Relaxed surfaces of Mo2MgSi2 (P4/mbm)

Miller indices refer to the conventional cell with roughly a = 6.6 Å, c = 3.3 Å. A slab's termination, or an adsorbate's site, needn't be the most stable one. Unless it was free, the lattice is the bulk crystal's, which may come from another functional.

A (211) slab (16 Mg, 32 Mo and 32 Si atoms), relaxed in r2SCAN:
80
Lattice="9.3707 0 0 4.7145 14.0171 0 0 0 23.4115" pbc="T T F"
Mg 1.962 0.751 7.319
Si 4.068 3.173 8.026
Si 7.631 6.792 8.039
Si 6.448 10.348 8.024
Si 9.932 13.892 7.99
Mg 10.435 11.258 8.051
Mg 8.284 4.227 8.182
Mo 10.094 6.44 8.288
Mo 12.401 13.284 8.332
Si 8.842 1.671 8.425
Si 11.189 8.765 8.442
Si 2.992 5.274 8.515
Mo 5.511 5.29 8.506
Mo 3.791 10.486 8.54
Si 5.388 12.432 8.451
Mo 7.837 12.433 8.495
Mo 1.537 3.197 8.61
Mo 8.573 9.064 8.819
Mo 6.239 2.064 8.858
Mg 5.829 8.178 9.313
Mg 3.644 1.191 9.63
Mo 0.841 0.29 10.243
Mo 3.167 7.278 10.151
Si 6.572 4.054 10.318
Si 8.875 11.082 10.281
Si 7.669 0.617 10.372
Si 10.006 7.642 10.365
Mo 3.979 3.895 10.61
Mo 7.868 6.244 10.628
Mo 6.275 10.912 10.594
Mo 10.239 13.245 10.619
Mg 10.641 5.088 10.671
Mg 13.052 12.136 10.726
Si 4.153 9.575 10.789
Si 1.818 2.563 10.92
Si 5.314 6.075 10.853
Mo 10.99 9.904 10.925
Si 7.663 13.06 10.9
Mo 8.655 2.863 11.017
Mg 5.937 1.953 11.743
Mg 8.207 8.971 11.668
Mo 5.488 8.061 12.394
Mo 3.153 1.019 12.486
Si 2.955 8.361 12.491
Si 11.195 11.88 12.511
Si 0.619 1.348 12.622
Si 8.83 4.849 12.558
Mg 3.502 5.836 12.741
Mg 5.806 12.805 12.686
Mo 7.869 0.011 12.817
Mo 6.276 4.68 12.784
Mo 10.164 7.028 12.801
Mo 8.619 11.696 12.793
Si 4.138 3.282 13.046
Si 6.474 10.307 13.039
Si 7.571 6.869 13.093
Si 9.983 13.858 13.131
Mo 3.932 10.634 13.168
Mo 1.606 3.645 13.261
Mg 10.499 9.733 13.781
Mg 8.315 2.746 14.099
Mo 5.57 1.86 14.593
Mo 7.905 8.86 14.554
Mo 3.236 7.726 14.802
Mo 0.982 0.438 14.871
Mo 8.632 5.634 14.905
Si 11.152 5.65 14.896
Mo 11.021 12.508 14.916
Si 2.954 2.159 14.97
Si 5.301 9.253 14.987
Si 13.47 12.509 14.961
Mo 4.049 4.484 15.124
Mo 6.457 11.657 15.079
Mg 5.86 6.696 15.229
Si 7.696 0.576 15.388
Si 6.513 4.131 15.372
Si 10.076 7.751 15.386
Si 8.926 11.049 15.421
Mg 8.423 13.683 15.361
Mg 12.182 10.173 16.093

A (211) slab with C added as an adsorbate (1 C, 16 Mg, 32 Mo and 32 Si atoms), relaxed in r2SCAN with the first 41 atoms held:
81
Lattice="9.3707 0 0 -4.6562 14.0171 0 0 0 23.4115" pbc="T T F"
Mg 1.962 0.751 6.069
Si 0.561 13.892 6.74
Si 4.068 3.173 6.776
Si -1.74 6.792 6.789
Si -2.923 10.348 6.774
Mg 1.064 11.258 6.801
Mg -1.087 4.227 6.932
Mo 0.724 6.44 7.038
Mo 3.031 13.284 7.082
Si -0.528 1.671 7.175
Si 1.819 8.765 7.192
Si -3.983 12.432 7.201
Mo -1.534 12.433 7.245
Si 2.992 5.274 7.265
Mo 5.511 5.29 7.256
Mo 3.791 10.486 7.29
Mo 1.537 3.197 7.36
Mo 6.239 2.064 7.608
Mo -0.798 9.064 7.569
Mg 5.829 8.178 8.063
Mg 3.644 1.191 8.38
Mo 3.167 7.278 8.901
Mo 0.841 0.29 8.993
Si -0.496 11.082 9.031
Si 7.669 0.617 9.122
Si 6.572 4.054 9.068
Si 0.635 7.642 9.115
Mo -3.096 10.912 9.344
Mo 3.979 3.895 9.36
Mg 1.271 5.088 9.421
Mo -1.503 6.244 9.378
Mo 0.868 13.245 9.369
Si 4.153 9.575 9.539
Mg 3.682 12.136 9.476
Si 5.314 6.075 9.603
Si 1.818 2.563 9.67
Mo 1.62 9.904 9.675
Si -1.707 13.06 9.65
Mo -0.715 2.863 9.767
Mg -1.164 8.971 10.418
Mg 5.937 1.953 10.493
Mo 5.482 8.074 11.143
Mo 3.16 1.007 11.221
Si 2.95 8.366 11.214
Si -0.52 4.851 11.32
Si 1.823 11.882 11.253
Si 0.627 1.335 11.367
Mg -3.58 12.798 11.414
Mo 6.297 4.655 11.542
Mo -0.76 11.694 11.541
Mo 7.875 0.011 11.562
Mg 3.567 5.843 11.603
Mo 0.801 7.043 11.567
Si 4.154 3.256 11.794
Si -2.91 10.317 11.781
Si -1.799 6.87 11.854
Mo 3.922 10.646 11.907
Si 0.602 13.84 11.868
Mo 1.636 3.629 12.031
Mg 1.089 9.752 12.521
Mg 8.361 2.728 12.859
Mo 5.61 1.804 13.32
Mo -1.524 8.883 13.31
Mo 0.981 0.385 13.616
Mo 3.149 7.954 13.584
Si 2.925 2.029 13.684
Mo -0.73 5.644 13.67
Si 1.779 5.672 13.654
Mo 1.643 12.499 13.653
Si 4.079 12.475 13.724
Si 5.284 9.329 13.767
Mo -2.919 11.691 13.817
Mg 5.818 6.677 13.917
Mo 4.12 4.225 13.997
C 3.666 6.14 13.999
Si 7.709 0.552 14.14
Si 6.596 4.1 14.135
Si 0.617 7.793 14.173
Si -0.463 11.048 14.179
Mg -0.911 13.656 14.184
Mg 2.712 10.29 14.989

A (211) slab with C added as an adsorbate (1 C, 16 Mg, 32 Mo and 32 Si atoms), relaxed in r2SCAN with the first 41 atoms held:
81
Lattice="9.3707 0 0 -4.6562 14.0171 0 0 0 23.4115" pbc="T T F"
Mg 1.962 0.751 6.069
Si 0.561 13.892 6.74
Si 4.068 3.173 6.776
Si -1.74 6.792 6.789
Si -2.923 10.348 6.774
Mg 1.064 11.258 6.801
Mg -1.087 4.227 6.932
Mo 0.724 6.44 7.038
Mo 3.031 13.284 7.082
Si -0.528 1.671 7.175
Si 1.819 8.765 7.192
Si -3.983 12.432 7.201
Mo -1.534 12.433 7.245
Si 2.992 5.274 7.265
Mo 5.511 5.29 7.256
Mo 3.791 10.486 7.29
Mo 1.537 3.197 7.36
Mo 6.239 2.064 7.608
Mo -0.798 9.064 7.569
Mg 5.829 8.178 8.063
Mg 3.644 1.191 8.38
Mo 3.167 7.278 8.901
Mo 0.841 0.29 8.993
Si -0.496 11.082 9.031
Si 7.669 0.617 9.122
Si 6.572 4.054 9.068
Si 0.635 7.642 9.115
Mo -3.096 10.912 9.344
Mo 3.979 3.895 9.36
Mg 1.271 5.088 9.421
Mo -1.503 6.244 9.378
Mo 0.868 13.245 9.369
Si 4.153 9.575 9.539
Mg 3.682 12.136 9.476
Si 5.314 6.075 9.603
Si 1.818 2.563 9.67
Mo 1.62 9.904 9.675
Si -1.707 13.06 9.65
Mo -0.715 2.863 9.767
Mg -1.164 8.971 10.418
Mg 5.937 1.953 10.493
Mo 5.499 8.046 11.139
Mo 3.148 1.053 11.229
Si 2.97 8.346 11.236
Si 0.602 1.363 11.328
Si -0.536 4.857 11.287
Si 1.841 11.878 11.273
Mo 6.265 4.682 11.531
Mg 3.486 5.824 11.46
Mo 0.808 7.02 11.544
Mo -0.722 11.658 11.543
Mo 7.866 0.032 11.586
Mg -3.451 12.849 11.642
Si 4.131 3.303 11.793
Si -1.789 6.845 11.843
Si -2.889 10.282 11.779
Mo 3.952 10.634 11.936
Si 0.604 13.845 11.881
Mo 1.592 3.652 11.991
Mg 1.166 9.702 12.532
Mg 8.161 2.761 12.685
Mo 5.515 1.85 13.34
Mo -1.437 8.809 13.281
Mo 3.243 7.633 13.541
Si 1.754 5.605 13.638
Mo 0.792 0.956 13.705
Si 2.994 2.238 13.744
Mo -0.729 5.566 13.651
Si 5.27 9.091 13.706
Mo 1.667 12.512 13.675
Si 4.152 12.6 13.71
Mo 4.042 4.545 13.866
Mg -1.158 13.601 13.923
Mg 5.927 6.641 14.023
Mo -2.867 11.241 14.003
C -3.344 13.152 14.015
Si 6.481 4.087 14.126
Si 0.7 7.7 14.126
Si 7.604 0.657 14.183
Si -0.352 11.004 14.178
Mg 2.897 10.173 14.806

A (211) slab with O added as an adsorbate (16 Mg, 32 Mo, 1 O and 32 Si atoms), relaxed in r2SCAN with the first 41 atoms held:
81
Lattice="9.3707 0 0 -4.6562 14.0171 0 0 0 23.4115" pbc="T T F"
Mg 1.962 0.751 6.069
Si 0.561 13.892 6.74
Si 4.068 3.173 6.776
Si -1.74 6.792 6.789
Si -2.923 10.348 6.774
Mg 1.064 11.258 6.801
Mg -1.087 4.227 6.932
Mo 0.724 6.44 7.038
Mo 3.031 13.284 7.082
Si -0.528 1.671 7.175
Si 1.819 8.765 7.192
Si -3.983 12.432 7.201
Mo -1.534 12.433 7.245
Si 2.992 5.274 7.265
Mo 5.511 5.29 7.256
Mo 3.791 10.486 7.29
Mo 1.537 3.197 7.36
Mo 6.239 2.064 7.608
Mo -0.798 9.064 7.569
Mg 5.829 8.178 8.063
Mg 3.644 1.191 8.38
Mo 3.167 7.278 8.901
Mo 0.841 0.29 8.993
Si -0.496 11.082 9.031
Si 7.669 0.617 9.122
Si 6.572 4.054 9.068
Si 0.635 7.642 9.115
Mo -3.096 10.912 9.344
Mo 3.979 3.895 9.36
Mg 1.271 5.088 9.421
Mo -1.503 6.244 9.378
Mo 0.868 13.245 9.369
Si 4.153 9.575 9.539
Mg 3.682 12.136 9.476
Si 5.314 6.075 9.603
Si 1.818 2.563 9.67
Mo 1.62 9.904 9.675
Si -1.707 13.06 9.65
Mo -0.715 2.863 9.767
Mg -1.164 8.971 10.418
Mg 5.937 1.953 10.493
Mo 5.491 8.05 11.14
Mo 3.15 1.031 11.249
Si 2.96 8.349 11.237
Si -0.546 4.853 11.305
Si 1.826 11.884 11.26
Si 0.626 1.355 11.377
Mo 6.277 4.688 11.533
Mg 3.498 5.834 11.483
Mg -3.534 12.807 11.47
Mo 7.89 0.023 11.57
Mo 0.796 7.029 11.55
Mo -0.75 11.695 11.558
Si 4.15 3.296 11.8
Si -2.896 10.29 11.768
Si -1.791 6.877 11.85
Mo 3.951 10.619 11.908
Si 0.607 13.859 11.89
Mo 1.603 3.656 12.005
Mg 1.138 9.721 12.505
Mg 8.318 2.756 12.847
Mo 5.587 1.86 13.344
Mo -1.477 8.892 13.299
Si 1.778 5.65 13.65
Mo 3.245 7.718 13.552
Si 4.079 12.493 13.59
Mo 0.964 0.414 13.7
Si 2.974 2.215 13.691
Mo -0.735 5.634 13.659
Mo 1.658 12.502 13.658
Si 5.283 9.263 13.772
Mo 4.056 4.525 13.877
Mo -2.9 11.597 13.9
Mg 5.877 6.709 13.975
Si 7.71 0.588 14.126
Si 6.516 4.127 14.12
Si 0.701 7.751 14.122
Si -0.384 11.033 14.151
Mg -0.727 13.767 14.344
Mg 2.767 10.165 14.846
O -2.506 13.338 14.851

A (211) slab with O added as an adsorbate (16 Mg, 32 Mo, 1 O and 32 Si atoms), relaxed in r2SCAN with the first 41 atoms held:
81
Lattice="9.3707 0 0 -4.6562 14.0171 0 0 0 23.4115" pbc="T T F"
Mg 1.962 0.751 6.069
Si 0.561 13.892 6.74
Si 4.068 3.173 6.776
Si -1.74 6.792 6.789
Si -2.923 10.348 6.774
Mg 1.064 11.258 6.801
Mg -1.087 4.227 6.932
Mo 0.724 6.44 7.038
Mo 3.031 13.284 7.082
Si -0.528 1.671 7.175
Si 1.819 8.765 7.192
Si -3.983 12.432 7.201
Mo -1.534 12.433 7.245
Si 2.992 5.274 7.265
Mo 5.511 5.29 7.256
Mo 3.791 10.486 7.29
Mo 1.537 3.197 7.36
Mo 6.239 2.064 7.608
Mo -0.798 9.064 7.569
Mg 5.829 8.178 8.063
Mg 3.644 1.191 8.38
Mo 3.167 7.278 8.901
Mo 0.841 0.29 8.993
Si -0.496 11.082 9.031
Si 7.669 0.617 9.122
Si 6.572 4.054 9.068
Si 0.635 7.642 9.115
Mo -3.096 10.912 9.344
Mo 3.979 3.895 9.36
Mg 1.271 5.088 9.421
Mo -1.503 6.244 9.378
Mo 0.868 13.245 9.369
Si 4.153 9.575 9.539
Mg 3.682 12.136 9.476
Si 5.314 6.075 9.603
Si 1.818 2.563 9.67
Mo 1.62 9.904 9.675
Si -1.707 13.06 9.65
Mo -0.715 2.863 9.767
Mg -1.164 8.971 10.418
Mg 5.937 1.953 10.493
Mo 3.161 1.028 11.241
Mo 5.487 8.045 11.172
Si -0.542 4.854 11.313
Si 2.969 8.352 11.272
Si 1.824 11.882 11.26
Si 0.617 1.351 11.375
Mg 3.433 5.793 11.372
Mg -3.568 12.812 11.434
Mo 6.256 4.707 11.532
Mo -0.754 11.705 11.542
Mo 7.867 0.009 11.566
Mo 0.813 7.032 11.574
Si 4.144 3.3 11.811
Si -2.902 10.321 11.775
Si -1.786 6.873 11.852
Mo 3.931 10.624 11.933
Si 0.614 13.862 11.889
Mo 1.609 3.637 12.009
Mg 1.092 9.733 12.496
Mg 8.314 2.756 12.854
Mo -1.473 8.897 13.297
Mo 5.57 1.876 13.351
Mo 3.389 7.469 13.524
Mo 0.994 0.445 13.623
Si 2.979 2.17 13.712
Mo -0.72 5.618 13.678
Si 1.725 5.557 13.66
Si 5.329 9.229 13.715
Mo 1.661 12.497 13.669
Si 4.11 12.518 13.703
Mo 4.066 4.716 13.811
Mo -2.911 11.666 13.825
Si 7.701 0.578 14.133
Si 6.501 4.153 14.109
Mg -0.931 13.7 14.145
Mg 6.07 6.759 14.176
Si 0.561 7.715 14.182
Si -0.443 11.057 14.163
Mg 2.82 10.138 14.802
O 1.951 8.372 14.881
